Relaxed surfaces of AgHg2InSe4 (Cm)

Miller indices refer to the conventional cell with roughly a = 16.1 Å, b = 4.4 Å, c = 7.6 Å, beta = 117.4°. A slab's termination, or an adsorbate's site, needn't be the most stable one. Unless it was free, the lattice is the bulk crystal's, which may come from another functional.

A (112) slab (5 Ag, 10 Hg, 5 In and 20 Se atoms), relaxed in r2SCAN+rVV10 with the first 16 atoms held:
40
Lattice="8.1793 0 0 0.9618 11.3138 0 0 0 27.3188" pbc="T T F"
In 3.793 6.227 11.533
Se 0.487 2.288 11.645
Se 4.334 3.612 11.601
Hg 7.931 7.229 12.068
Se 8.602 9.776 12.654
Hg 6.676 3.515 12.817
Ag 2.683 2.014 13.037
Se 4.606 10.928 13.003
Se 3.209 6.96 14.035
In 2.668 9.576 13.967
Se 7.542 5.636 14.079
Hg 6.806 10.577 14.501
Se 6.515 1.81 15.088
Hg 5.551 6.863 15.251
Se 2.52 2.962 15.437
Ag 1.558 5.362 15.471
Se 2.798 3.248 7.811
Se 6.963 4.062 7.919
Hg 2.104 0.923 8.299
Se 2.285 10.019 9.019
In 5.048 2.825 9.103
Se 5.411 0.292 9.159
Ag 6.314 6.051 9.208
Hg 0.838 4.026 9.652
Se 1.578 6.533 10.244
Hg 7.711 0.169 10.293
Ag 4.447 10.339 10.42
Se 5.637 7.841 10.769
In 0.582 1.502 16.264
Se 6.535 8.974 16.582
Se 2.339 10.317 16.564
Hg 4.833 2.987 16.801
Ag 0.736 8.237 17.214
Hg 4.817 10.712 17.444
Se 5.477 5.363 17.682
In 7.966 4.96 17.756
Se 1.923 6.192 18.075
Se 8.131 2.439 18.735
Se 4.67 1.268 19.055
Hg 2.375 2.122 19.083

A (710) slab (6 Ag, 12 Hg, 6 In and 24 Se atoms), relaxed in r2SCAN+rVV10 with the first 19 atoms held:
48
Lattice="7.4379 0 0 -3.5316 16.5904 0 0 0 25.0673" pbc="T T F"
Se 5.064 3.429 10.548
Ag 4.012 1.068 10.567
Se 3.826 10.681 10.85
Se 1.367 1.318 11.1
Hg 5.312 8.449 11.143
In 3.839 15.673 11.386
Hg 1.212 6.322 11.66
Se 0.347 8.783 11.854
Ag 0.48 13.776 12.392
Se 1.532 16.138 12.374
Se 3.826 6.799 12.675
Se -2.164 14.027 12.925
Hg 5.312 4.567 12.968
In 3.839 11.791 13.211
Hg 1.212 2.44 13.486
Se 0.347 4.901 13.679
Ag 0.48 9.894 14.217
Se 1.532 12.256 14.199
Se 3.826 2.917 14.501
Se -0.04 1.942 7.191
Se 1.754 8.794 7.341
Hg 2.053 0.768 7.699
Se 4.41 0.097 8.003
In 0.11 7.153 8.295
Se 5.097 7.674 8.497
Hg 0.813 14.427 9.008
Se 3.856 14.695 9.004
Se 1.46 5.134 9.313
Ag 4.19 5.496 9.357
In -0.08 2.937 9.529
Hg 1.527 9.681 9.685
Hg -2.163 12.737 9.743
Se 0.318 12.262 10.134
Se 5.268 10.075 14.681
Hg 5.051 0.54 14.897
In 3.692 7.828 15.103
Se 0.216 0.785 15.306
Hg -1.883 15.093 15.382
Ag 0.64 5.96 16.134
Se 1.505 8.46 16.139
Hg 1.998 13.892 16.197
Hg 4.779 11.738 16.443
In 3.526 4.572 16.504
Se 5.301 6.396 16.572
Se 0.264 15.716 16.709
Ag 0.832 2.593 16.849
Se 4.216 13.815 17.578
Se 1.641 4.507 18.143

A (311) slab (4 Ag, 8 Hg, 4 In and 16 Se atoms), relaxed in r2SCAN+rVV10 with the first 11 atoms held:
32
Lattice="8.5863 0 0 0.1553 10.1823 0 0 0 25.4792" pbc="T T F"
Se 2.242 5.199 11.043
Se 6.744 5.183 11.199
Hg 6.422 2.685 11.906
Hg 2.459 2.85 12.352
Se 4.568 8.306 12.636
In 2.254 7.003 12.928
Se 0.256 8.59 12.916
Ag 6.859 6.945 13.127
Se 0.099 2.521 13.619
Se 4.601 2.505 13.775
Hg 4.279 0.007 14.482
Se 0.556 8.136 8.224
Hg 6.688 8.367 8.278
Se 4.222 8.14 8.521
Hg 8.616 6.272 9.835
Se 6.481 0.858 10.073
Hg 4.594 6.122 10.148
Se 2.166 1.31 10.205
Ag 0.389 9.725 10.533
In 4.329 9.997 10.532
Hg 0.082 0.19 14.957
Se 2.371 5.468 15.164
In 8.405 4.412 15.443
Se 6.554 6.097 15.548
Ag 4.814 4.159 15.911
Hg 2.352 7.744 16.166
Se 6.586 9.809 16.241
Se 2.352 0.004 16.427
In 6.363 1.923 17.292
Ag 2.344 2.479 17.604
Se 8.546 3.249 17.775
Se 4.564 3.266 18.381

A (31-1) slab (4 Ag, 8 Hg, 4 In and 16 Se atoms), relaxed in r2SCAN+rVV10 with the first 12 atoms held:
32
Lattice="8.3479 0 0 -2.3784 8.2503 0 0 0 27.371" pbc="T T F"
Se 5.853 6.221 11.594
Se 7.24 1.936 11.652
Se 3.041 3.179 12.098
Se 1.525 7.189 12.298
In 3.198 1.144 13.631
Ag 2.264 5.018 13.74
Hg 7.162 2.249 14.248
Hg 6.52 6.188 14.208
Se 0.985 0.519 14.864
Se -0.006 4.484 14.922
Se 4.143 5.727 15.368
Se 5.005 1.487 15.568
Hg 5.045 1.654 8.238
Se 4.961 4.134 8.259
Se 3.419 7.55 8.285
Ag 8.136 0.093 8.458
Se 2.182 0.594 8.748
Hg 2.534 4.462 8.663
Se 0.107 4.606 8.985
In -0.221 6.818 10.332
Ag 1.14 2.386 10.356
Hg 5.424 3.664 11.032
Hg 3.716 7.903 10.968
Ag 3.966 7.72 16.931
In 4.487 3.717 16.956
Hg 1.474 1.054 17.431
Hg 0.739 4.934 17.387
Se 2.417 3.239 18.447
Se 0.596 7.244 18.573
Se 6.412 4.02 18.663
In -1.885 6.541 18.841
Se 7.53 0.432 18.938

A (001) slab (4 Ag, 8 Hg, 4 In and 16 Se atoms), relaxed in r2SCAN+rVV10 with the first 12 atoms held:
32
Lattice="8.1793 0 0 -2.2497 8.279 0 0 0 27.7038" pbc="T T F"
Se 1.596 0.434 11.751
Se 0.471 4.573 11.751
Se 5.442 1.479 12.565
Se 4.317 5.618 12.565
Hg 6.308 3.937 12.791
Hg 5.183 8.076 12.791
Ag 3.246 0.882 13.852
Ag 2.122 5.022 13.852
Se 2.285 2.844 15.235
Se 1.16 6.983 15.235
Se 6.469 3.98 15.63
Se 5.344 8.12 15.63
Se 7.238 2.297 8.536
Se 6.298 5.838 8.541
Ag 5.612 8.198 8.454
Se 3.23 3.097 8.937
Se 2.183 7.263 9.006
Hg 5.085 1.43 9.874
Hg 3.99 5.478 9.869
In 1.042 2.517 10.124
In -0.044 6.645 10.117
Hg 0.081 2.243 16.525
Hg -0.983 6.428 16.622
In 4.225 3.453 16.761
In 3.097 7.47 16.792
Se 4.968 1.373 18.387
Se 3.271 5.323 18.4
Hg 2.559 1.308 18.91
Ag 5.528 6.073 19.048
Se 0.172 1.812 19.335
Hg 0.27 4.303 19.326
Se -0.31 6.7 19.453

A (40-1) slab (3 Ag, 6 Hg, 3 In and 12 Se atoms), relaxed in r2SCAN+rVV10 with the first 11 atoms held:
24
Lattice="4.2896 0 0 2.1448 13.3612 0 0 0 26.6124" pbc="T T F"
Se 2.145 4.804 11.13
Ag 4.29 6.219 11.413
Se 2.145 11.127 11.553
Hg 4.29 10.227 12.921
In 2.145 3.421 13.275
Se 4.29 1.838 13.445
Se 4.29 7.711 13.56
Hg 2.145 7.623 15.055
Se 4.29 11.85 15.059
Ag 2.145 13.265 15.343
Se 2.145 4.811 15.483
Se 2.181 10.688 7.084
Ag 4.327 11.797 7.613
In 2.163 9.505 9.343
Se 2.129 0.328 9.398
Se 4.309 8.002 9.472
Hg 2.15 2.714 9.849
Hg 4.272 0.361 11.143
Hg 4.786 3.279 16.555
In 4.357 10.306 17.137
Se 2.202 8.749 17.394
Se 3.282 1.558 17.469
Hg 2.606 13.147 18.462
Se 4.415 11.683 19.326

A (511) slab (12 Ag, 24 Hg, 12 In and 48 Se atoms), relaxed in r2SCAN+rVV10 with the first 34 atoms held:
96
Lattice="13.3156 0 0 -2.9641 16.9147 0 0 0 26.3995" pbc="T T F"
Hg -0.656 6.106 11.2
Hg -2.138 14.563 11.2
Se 11.69 8.331 12.378
Se 10.208 16.789 12.378
Se 12.421 3.889 12.527
Se 4.922 4.942 12.549
Se 10.939 12.346 12.527
Se 3.44 13.399 12.549
In 3.209 6.991 12.58
In 1.726 15.448 12.58
Hg 9.816 3.76 12.73
Hg 8.334 12.217 12.73
Ag 3.909 2.438 12.764
Ag 2.427 10.896 12.764
Se 5.881 0.771 12.88
Se 4.399 9.228 12.88
Hg 9.205 7.676 13.2
Hg 7.723 16.134 13.2
Se 9.717 1.444 14.378
Se 8.235 9.902 14.378
Se 8.966 5.459 14.527
Se 1.468 6.512 14.549
Se 7.484 13.917 14.527
Se -0.014 14.969 14.549
In 1.236 0.104 14.58
In -0.246 8.561 14.58
Hg 6.361 5.33 14.73
Hg 4.879 13.787 14.73
Ag 0.454 4.009 14.764
Ag -1.028 12.466 14.764
Se 2.426 2.341 14.88
Se 0.944 10.799 14.88
Hg 7.232 0.789 15.2
Hg 5.75 9.247 15.2
Se 6.19 0.561 8.006
Hg 5.856 3.003 8.126
Se 4.775 8.802 8.052
Se 5.295 5.422 8.393
Se 10.247 10.278 8.403
Se 3.884 13.994 8.373
Se 11.756 1.798 8.487
Se 11.435 6.085 8.75
Se 9.954 14.495 8.75
Hg 2.722 9.474 9.147
In 8.872 12.272 9.224
In 10.467 3.836 9.266
Hg 4.055 0.417 9.42
Ag 9.731 7.881 9.374
Hg 2.113 12.659 9.448
Ag 8.26 16.271 9.405
Hg 3.083 4.612 9.715
Se 1.817 6.78 10.397
Se 0.391 14.993 10.406
Ag 6.96 0.776 10.508
Se 2.5 2.243 10.464
Ag 5.413 9.2 10.475
Se 0.942 10.699 10.499
Se 8.25 3.407 10.617
In 6.682 5.587 10.641
Se 6.745 11.809 10.634
In 5.173 13.992 10.578
Hg -0.212 2.089 10.681
Hg 11.454 10.587 10.654
Se 7.735 7.855 10.975
Se 6.245 16.278 10.972
Se 6.26 3.024 16.331
Se 4.678 11.432 16.314
Se 3.828 15.498 16.413
Se 5.52 7.034 16.516
Se 11.191 8.11 16.497
Se 9.777 16.452 16.526
In 11.015 1.595 16.62
Se 11.861 4.066 16.631
In 9.606 10.413 16.566
Hg 2.902 6.856 16.849
Hg 1.166 14.675 16.903
Ag 9.725 5.785 17.04
Se 10.962 12.474 16.987
Ag 8.706 13.794 16.957
Hg 3.776 2.391 17.334
Hg 1.968 11.129 17.399
Hg 0.716 4.2 17.79
Hg -0.127 8.472 17.923
In 6.556 11.875 17.985
Ag 5.836 15.679 17.988
Hg -1.521 16.813 17.952
In 8.103 3.371 18.096
Ag 7.516 7.413 18.182
Se 2.979 4.639 18.563
Se 8.097 9.883 18.627
Se 3.717 0.186 18.732
Se 9.511 1.271 18.669
Se 2.176 8.684 18.682
Se 1.441 13.12 18.829
Se 7.274 13.962 19.149
Se 8.659 5.451 19.364
